Relaxed structures from a DFT study of the aqueous equilibrium [RuOF3(OH)(H2O)] + HF ⇌ [RuOF4(H2O)] + H2O

They can include metastable forms and fragments. Learned potentials proposed many of the starting structures.

A dissolved species (4 F, 2 H, 2 O and 1 Ru atoms, triplet), relaxed in B3LYP-D4 in a continuum of water:
9
pbc="F F F"
Ru -0.683 0.252 0.211
F 0.305 0.49 1.755
F -1.214 -1.448 0.847
F -1.032 -0.313 -1.514
F 0.033 1.861 -0.48
O -2.129 0.969 0.626
O 1.231 -0.715 -0.33
H 2.016 -0.408 0.158
H 1.472 -0.689 -1.274

A dissolved species (4 F, 2 H, 2 O and 1 Ru atoms, singlet), relaxed in B3LYP-D4 in a continuum of water:
9
pbc="F F F"
Ru -0.195 -0.591 0.248
F 1.15 -1.594 -0.648
F -0.216 -1.947 1.522
F -1.138 0.457 1.525
F 1.313 0.257 1.026
O -1.413 -0.885 -0.768
O 0.149 1.054 -1.06
H 0.938 1.553 -0.773
H -0.589 1.696 -1.072

A dissolved species (4 F, 1 O and 1 Ru atoms, singlet), relaxed in B3LYP-D4 in a continuum of water:
6
pbc="F F F"
Ru -0.115 0.091 -0.073
F -0.285 0.191 1.776
F -0.74 -1.643 0.187
F 1.402 1.125 0.231
F 0.972 -0.733 -1.337
O -1.234 0.97 -0.784

A dissolved species (4 F, 2 H, 2 O and 1 Ru atoms, singlet), relaxed in B3LYP-D4 in a continuum of water:
9
pbc="F F F"
Ru 0.127 -0.152 0.641
F -1.64 0.18 1.262
F 0.69 0.204 2.379
F 0.036 1.683 0.171
F 1.947 0.063 0.132
O 0.027 -1.755 0.497
O -0.578 -0.201 -1.371
H -0.598 0.703 -1.742
H -0.011 -0.726 -1.969

A dissolved species (4 F, 2 H, 2 O and 1 Ru atoms, singlet), relaxed in B3LYP-D4 in a continuum of water:
9
pbc="F F F"
Ru -0.539 0.196 -0.645
F -1.436 -1.365 -0.104
F -1.3 1.032 0.856
F 0.718 -0.93 -1.468
F 0.802 1.52 -0.6
O -1.443 0.712 -1.862
O 0.752 -0.534 1.092
H 1.686 -0.69 0.868
H 0.76 0.061 1.862

A dissolved species with 12 outer waters (4 F, 26 H, 14 O and 1 Ru atoms, singlet), relaxed in B3LYP-D4 in a continuum of water:
45
pbc="F F F"
Ru -1.779 -2.256 2.301
F -1.308 -4.003 2.822
F -1.22 -1.713 4.03
F -1.673 -2.893 0.521
F -1.92 -0.366 1.713
O -3.386 -2.188 2.479
O 0.153 -1.851 1.915
H 0.468 -1.782 0.92
H 0.638 -1.08 2.438
O 1.325 0.063 3.04
H 1.37 0.722 2.289
H 2.244 -0.163 3.252
O 0.524 -3.72 -1.95
H -0.418 -3.708 -2.264
H 1.063 -3.73 -2.756
O -1.935 2.802 -1.513
H -1.6 2.999 -2.401
H -1.744 3.614 -0.976
O 0.969 -1.556 -0.454
H 0.774 -2.337 -1.046
H 0.402 -0.81 -0.75
O -2.094 -3.571 -2.636
H -2.279 -2.603 -2.533
H -2.301 -3.774 -3.56
O 3.642 1.731 -0.323
H 3.715 0.754 -0.473
H 3.608 2.124 -1.208
O -1.467 4.983 0.053
H -0.785 4.722 0.724
H -1.068 5.715 -0.442
O 0.324 4.119 1.915
H 0.701 3.272 1.564
H 1.087 4.703 2.043
O -2.553 -0.914 -2.229
H -1.88 -0.448 -1.684
H -2.627 -0.387 -3.039
O 1.248 1.739 0.965
H 0.588 1.326 0.362
H 2.101 1.775 0.46
O -0.799 0.552 -0.562
H -1.281 0.29 0.252
H -1.211 1.398 -0.885
O 3.662 -0.983 -0.516
H 2.7 -1.209 -0.529
H 4.022 -1.362 -1.332

A dissolved species with 12 outer waters (4 F, 26 H, 14 O and 1 Ru atoms, singlet), relaxed in B3LYP-D4 in a continuum of water:
45
pbc="F F F"
Ru -2.211 1.99 1.582
F -2.524 0.291 0.813
F -1.864 1.135 3.257
F -2.032 2.66 -0.182
F -1.304 3.523 2.246
O -3.722 2.484 1.869
O -0.247 1.4 1.241
H 0.054 1.197 0.28
H 0.535 1.863 1.747
O -2.458 -2.144 -1.428
H -2.483 -2.876 -2.083
H -1.527 -2.112 -1.104
O 2.84 -2.291 -1.054
H 2.951 -2.745 -1.902
H 1.863 -2.262 -0.9
O 0.163 -1.874 -0.535
H 0.243 -0.93 -0.817
H 0.156 -1.809 0.449
O 1.676 2.402 2.539
H 2.467 1.878 2.251
H 1.418 2.058 3.428
O 3.232 0.399 -1.049
H 3.875 0.694 -1.713
H 3.188 -0.59 -1.129
O -0.922 1.719 -3.158
H -0.59 1.471 -4.034
H -1.732 1.162 -3.019
O -2.656 -4.181 -3.331
H -2.374 -5.045 -2.991
H -2.082 -4.026 -4.098
O -3.121 0.217 -2.604
H -3.65 -0.011 -3.383
H -2.875 -0.655 -2.193
O 3.811 1.007 1.579
H 3.634 0.774 0.635
H 3.962 0.159 2.023
O 0.532 0.782 -1.102
H 0.086 1.173 -1.9
H 1.511 0.804 -1.222
O 0.183 -1.289 2.187
H 1.085 -1.314 2.541
H 0.022 -0.344 1.99
O 0.48 1.431 4.82
H -0.366 1.277 4.358
H 0.775 0.549 5.094

A dissolved species with 12 outer waters (4 F, 26 H, 14 O and 1 Ru atoms, triplet), relaxed in B3LYP-D4 in a continuum of water:
45
pbc="F F F"
Ru 0.554 2.911 3.118
F 1.613 4.352 2.483
F -0.774 4.125 3.652
F 1.755 1.698 2.316
F -0.589 1.46 3.553
O -0.367 2.959 1.339
O 1.317 2.891 4.624
H -0.087 3.569 0.543
H -1.264 2.473 1.153
O -0.331 -0.965 -3.551
H -0.191 -0.202 -2.941
H -1.043 -0.685 -4.147
O -2.282 -5.067 -1.746
H -1.672 -5.486 -1.089
H -3.164 -5.133 -1.351
O 0.921 -3.559 0.05
H 1.756 -3.59 -0.442
H 0.256 -3.166 -0.577
O 0.848 -1.485 1.877
H 0.599 -1.816 2.753
H 0.954 -2.29 1.315
O 0.107 0.931 -1.575
H -0.295 1.811 -1.644
H -0.393 0.467 -0.853
O -1.197 -0.54 0.317
H -0.502 -0.817 0.964
H -1.333 -1.325 -0.265
O -1.104 -2.599 -1.467
H -0.895 -2.136 -2.312
H -1.613 -3.419 -1.674
O -2.522 1.699 0.908
H -2.98 2.026 0.118
H -2.161 0.807 0.659
O 0.295 4.452 -0.587
H 1.258 4.29 -0.798
H -0.193 4.209 -1.389
O 2.577 1.277 -0.392
H 2.356 1.335 0.554
H 1.707 1.124 -0.834
O -0.366 -6.024 -0.003
H 0.153 -5.191 0.105
H -0.679 -6.243 0.888
O 2.892 3.918 -0.971
H 2.864 2.939 -0.802
H 3.217 4.014 -1.878

A dissolved species with 12 outer waters (4 F, 26 H, 14 O and 1 Ru atoms, triplet), relaxed in B3LYP-D4 in a continuum of water:
45
pbc="F F F"
Ru -2.713 -2.843 -1.165
F -4.11 -1.819 -0.402
F -3.046 -2.04 -2.87
F -2.238 -3.477 0.545
F -1.165 -3.653 -1.864
O -1.587 -1.247 -0.788
O -3.766 -4.118 -1.526
H -1.731 -0.614 0.084
H -1.011 -0.769 -1.519
O 1.113 2.101 1.546
H 0.267 2.445 1.175
H 0.909 1.16 1.779
O 1.137 -2.184 0.342
H 1.358 -3.124 0.43
H 0.241 -2.167 -0.04
O -0.761 2.575 -2.281
H -0.518 1.627 -2.426
H 0.038 3.076 -2.502
O 2.306 -0.551 -1.629
H 2.555 0.307 -1.203
H 2.045 -1.145 -0.893
O 1.718 2.655 4.174
H 1.522 2.576 3.208
H 2.597 3.061 4.223
O 0.474 -0.427 2.369
H 0.892 -0.445 3.264
H 0.851 -1.149 1.821
O 2.856 1.911 -0.543
H 2.253 2.01 0.239
H 3.751 2.018 -0.187
O -1.311 2.711 0.356
H -1.894 3.462 0.543
H -1.14 2.723 -0.625
O 1.564 -0.017 4.843
H 2.453 -0.377 4.985
H 1.7 0.949 4.676
O -1.874 0.183 1.192
H -1.081 -0.027 1.749
H -1.745 1.123 0.902
O -0.166 -0.087 -2.516
H -0.335 -0.555 -3.373
H 0.786 -0.262 -2.26
O -0.99 -1.482 -4.708
H -1.75 -1.832 -4.205
H -0.453 -2.262 -4.92
